Relaxed point defects in Sc3Ti13C14 (Pm-3m)

Each is one defect in a periodic cell, named by the atoms that it adds and removes. Nearby atoms may have rearranged, and its site needn't be the most stable one. Unless it was free, the lattice is the bulk crystal's, which may come from another functional.

One interstitial H atom (C28HSc6Ti26), relaxed in r2SCAN with the lattice free:
61
Lattice="8.7665 0 0 0 8.7665 0 8.7665 8.7665 8.7665" pbc="T T T"
H 0.012 0.011 0.006
Sc 2.247 0.011 0.006
C 4.395 0.011 0.006
Sc 6.542 0.011 0.006
Ti 4.395 2.141 0.006
Sc 0.012 2.247 0.006
C 2.272 2.271 0.006
C 6.518 2.271 0.006
C 0.012 4.394 0.006
Ti 2.142 4.394 0.006
Ti 6.648 4.394 0.006
Sc 0.012 6.542 0.006
C 2.272 6.517 0.006
C 6.518 6.517 0.006
Ti 4.395 6.647 0.006
Ti 8.778 4.394 2.136
Ti 4.395 8.777 2.136
Ti 2.229 2.228 2.223
C 4.395 2.213 2.208
Ti 6.561 2.228 2.223
C 2.214 4.394 2.208
C 6.576 4.394 2.208
Ti 2.229 6.56 2.223
C 4.395 6.575 2.208
Ti 6.561 6.56 2.223
Sc 8.778 8.777 2.241
C 8.778 2.271 2.266
Ti 4.395 4.394 2.261
C 8.778 6.517 2.266
C 2.272 8.777 2.266
C 6.518 8.777 2.266
C 4.395 4.394 4.389
Ti 6.523 4.394 4.389
Ti 11.033 4.394 4.389
Ti 4.395 6.522 4.389
C 6.576 6.575 4.389
Ti 8.778 6.647 4.389
C 10.98 6.575 4.389
Ti 6.648 8.777 4.389
C 8.778 8.777 4.389
Ti 10.908 8.777 4.389
Ti 8.778 10.908 4.389
Ti 4.395 11.033 4.389
C 6.576 10.979 4.389
C 10.98 10.979 4.389
C 8.778 6.517 6.512
C 6.518 8.777 6.512
Sc 8.778 8.777 6.537
C 11.038 8.777 6.512
C 8.778 11.038 6.512
Ti 13.161 13.161 6.517
Ti 6.561 6.56 6.555
Ti 10.995 6.56 6.555
C 13.161 6.575 6.57
Ti 13.161 8.777 6.642
Ti 6.561 10.994 6.555
Ti 10.995 10.994 6.555
C 13.161 10.979 6.57
C 6.576 13.161 6.57
Ti 8.778 13.161 6.642
C 10.98 13.161 6.57
